Relaxed structures: Fm-3m Ag(111) on R-3 NaBiO3(0001)

4 cells of Ag(111) on 1 of NaBiO3(0001), with [01-1] along [1-210]; the film is strained by −3.4% and −3.4% in the plane and +2.8% along its normal. The learned potential PET-MAD placed the film on the substrate, for up to three pairs of terminations. DFT then relaxed up to 6 Å on each side of the interface, with the rest of the substrate held and the rest of the film rigid, and the same atoms of each slab alone.

The interface (Ag20Bi8Na8O24), relaxed in r2SCAN+rVV10:
60
Lattice="5.579 0 0 -2.7895 4.8316 0 0 0 44.8" pbc="T T F"
Na 2.788 4.829 7.095
O 3.466 0.036 7.822
O 1.089 1.809 7.823
O 3.814 2.981 7.823
Bi 0.001 3.22 8.918
Bi 2.79 1.61 9.088
O -1.004 1.847 10.193
O 1.691 3.036 10.193
O -0.684 4.776 10.194
Na 2.788 4.83 11.211
Na 0 3.221 12.083
O 3.917 0.163 13.075
O 0.973 1.358 13.075
O 3.479 3.31 13.075
Bi 2.789 1.61 14.086
Bi 0 0 14.437
O 1.817 0.253 15.447
O 4.452 1.447 15.447
O 2.1 3.132 15.447
Na 0 3.221 16.439
Na 2.789 1.61 17.293
O 0.69 1.7 18.286
O -1.662 3.384 18.286
O 0.973 4.579 18.286
Bi 0 0 19.296
Bi 0 3.221 19.647
O -0.69 1.521 20.657
O 1.817 3.474 20.657
O -1.128 4.668 20.657
Na 2.788 1.611 21.776
Na 5.576 0.002 22.372
O 3.794 0.287 23.728
O 1.133 1.403 23.727
O 3.429 3.148 23.726
Bi -0.004 3.224 24.41
Bi 2.785 1.614 24.961
Na 5.575 0.002 25.231
O 2.117 0.002 26.172
O -1.063 1.841 26.17
O 1.721 2.999 26.168
Ag -0.017 3.231 27.901
Ag 1.364 0.823 28.124
Ag 4.163 0.801 28.129
Ag 2.783 3.232 28.131
Ag -0.009 1.627 30.448
Ag -1.407 4.026 30.447
Ag 1.368 4.036 30.45
Ag 2.774 1.619 30.507
Ag 2.784 0.003 32.87
Ag 5.574 0.003 32.87
Ag 1.39 2.419 32.87
Ag 4.179 2.419 32.87
Ag 1.394 0.807 35.281
Ag 4.184 0.807 35.281
Ag -0.001 3.223 35.281
Ag 2.789 3.223 35.281
Ag -0.001 1.613 37.719
Ag 2.788 1.613 37.719
Ag -1.396 4.029 37.719
Ag 1.393 4.029 37.719

The strained slab of Fm-3m Ag(111) alone (Ag20), relaxed in r2SCAN+rVV10:
20
Lattice="5.579 0 0 -2.7895 4.8316 0 0 0 23.04" pbc="T T F"
Ag 1.372 0.816 6.671
Ag 4.161 0.816 6.671
Ag -0.023 3.232 6.671
Ag 2.766 3.232 6.671
Ag -0.023 1.622 9.109
Ag 2.766 1.622 9.109
Ag -1.418 4.038 9.109
Ag 1.372 4.038 9.109
Ag 2.765 0.013 11.52
Ag 5.555 0.013 11.52
Ag 1.37 2.429 11.52
Ag 4.16 2.429 11.52
Ag 1.375 0.818 13.931
Ag 4.165 0.818 13.931
Ag -0.02 3.233 13.931
Ag 2.77 3.233 13.931
Ag -0.021 1.624 16.369
Ag 2.769 1.624 16.369
Ag -1.415 4.039 16.369
Ag 1.374 4.039 16.369
